Relaxed structures: P63/mmc TaS2(0001) on P4/mmm NbRu(110)

6 cells of TaS2(0001) on 4 of NbRu(110), with [11-20] along [001]; the film is strained by +2.3% and −0.4% in the plane and −0.9% along its normal. The learned potential PET-MAD placed the film on the substrate, for up to three pairs of terminations. DFT then relaxed up to 6 Å on each side of the interface, with the rest of the substrate held and the rest of the film rigid, and the same atoms of each slab alone.

The interface (24 Nb, 24 Ru, 24 S and 12 Ta atoms), relaxed in r2SCAN+rVV10:
84
Lattice="3.3987 0 0 0 17.1892 0 0 0 35.84" pbc="T T F"
Nb 3.311 2.149 6.873
Nb 3.311 6.446 6.873
Nb 3.311 10.743 6.873
Nb 3.311 15.041 6.873
Ru 1.794 4.287 7.056
Ru 1.794 8.584 7.056
Ru 1.794 12.882 7.056
Ru 1.794 17.179 7.056
Nb 0.021 4.295 9.034
Nb 0.021 8.592 9.034
Nb 0.021 12.889 9.034
Nb 0.021 17.186 9.034
Ru 1.672 2.143 9.096
Ru 1.672 6.44 9.096
Ru 1.672 10.737 9.096
Ru 1.672 15.034 9.096
Nb 3.389 2.148 11.245
Nb 3.389 6.445 11.245
Nb 3.389 10.742 11.245
Nb 3.389 15.04 11.245
Ru 1.712 4.295 11.252
Ru 1.712 8.593 11.252
Ru 1.712 12.89 11.252
Ru 1.712 17.187 11.252
Nb 0 0.011 13.394
Ru 1.695 2.198 13.377
Nb 3.397 4.376 13.419
Nb 3.397 8.542 13.425
Ru 1.698 10.688 13.404
Nb 0.002 12.861 13.369
Ru 1.696 15.036 13.357
Ru 1.693 6.462 13.487
Ru 1.703 17.187 15.435
Nb 3.397 2.241 15.525
Ru 1.7 12.929 15.52
Nb 3.398 14.938 15.514
Ru 1.696 8.565 15.609
Nb 3.397 10.752 15.611
Ru 1.699 4.31 15.652
Nb 3.396 6.462 15.822
Ru 1.698 10.834 17.388
Ru 1.696 1.932 17.511
Ru 1.698 15.175 17.475
Ru 1.694 6.298 17.643
Nb 0.003 17.144 17.677
Nb 0 8.76 18.048
Nb 0 12.963 18.017
Nb 0.003 4.07 18.102
S 3.398 11 19.573
S 1.698 14.17 19.648
S 1.698 2.663 19.807
S 1.699 8.13 19.803
S 3.398 5.485 20.051
S 3.396 16.965 20.083
Ta 1.698 12.072 21.159
Ta 3.397 9.228 21.333
Ta 3.397 14.924 21.421
Ta 3.397 3.537 21.483
Ta 1.697 0.686 21.591
Ta 1.698 6.369 21.57
S 3.398 11.193 22.741
S 1.698 13.904 22.829
S 1.698 8.396 22.939
S 1.698 2.617 23.017
S 3.396 16.798 23.043
S 3.397 5.437 23.094
S 3.396 1.644 25.93
S 1.696 4.509 25.93
S 3.396 7.374 25.93
S 1.696 10.239 25.93
S 3.396 13.103 25.93
S 1.696 15.968 25.93
Ta 1.694 0.697 27.464
Ta 3.393 3.562 27.464
Ta 1.694 6.426 27.464
Ta 3.393 9.291 27.464
Ta 1.694 12.156 27.464
Ta 3.393 15.021 27.464
S 3.394 1.642 29.015
S 1.695 4.507 29.015
S 3.394 7.372 29.015
S 1.695 10.236 29.015
S 3.394 13.101 29.015
S 1.695 15.966 29.015

The strained slab of P63/mmc TaS2(0001) alone (24 S and 12 Ta atoms), relaxed in r2SCAN+rVV10:
36
Lattice="3.3987 0 0 0 17.1892 0 0 0 22.4" pbc="T T F"
S 1.728 2.615 6.626
S 0.028 5.48 6.627
S 1.728 8.345 6.627
S 0.028 11.21 6.625
S 1.728 14.074 6.626
S 0.029 16.939 6.626
Ta 1.727 0.702 8.174
Ta 0.027 3.566 8.174
Ta 1.727 6.431 8.174
Ta 0.027 9.298 8.174
Ta 1.727 12.16 8.173
Ta 0.027 15.026 8.174
S 1.726 2.615 9.714
S 0.027 5.48 9.714
S 1.726 8.345 9.713
S 0.027 11.211 9.714
S 1.726 14.074 9.713
S 0.027 16.939 9.714
S 3.39 1.661 12.69
S 1.69 4.526 12.69
S 3.39 7.391 12.69
S 1.69 10.256 12.69
S 3.39 13.121 12.69
S 1.69 15.985 12.69
Ta 1.688 0.714 14.224
Ta 3.387 3.579 14.224
Ta 1.688 6.444 14.224
Ta 3.387 9.308 14.224
Ta 1.688 12.173 14.224
Ta 3.387 15.038 14.224
S 3.388 1.659 15.774
S 1.689 4.524 15.774
S 3.388 7.389 15.774
S 1.689 10.254 15.774
S 3.388 13.118 15.774
S 1.689 15.983 15.774
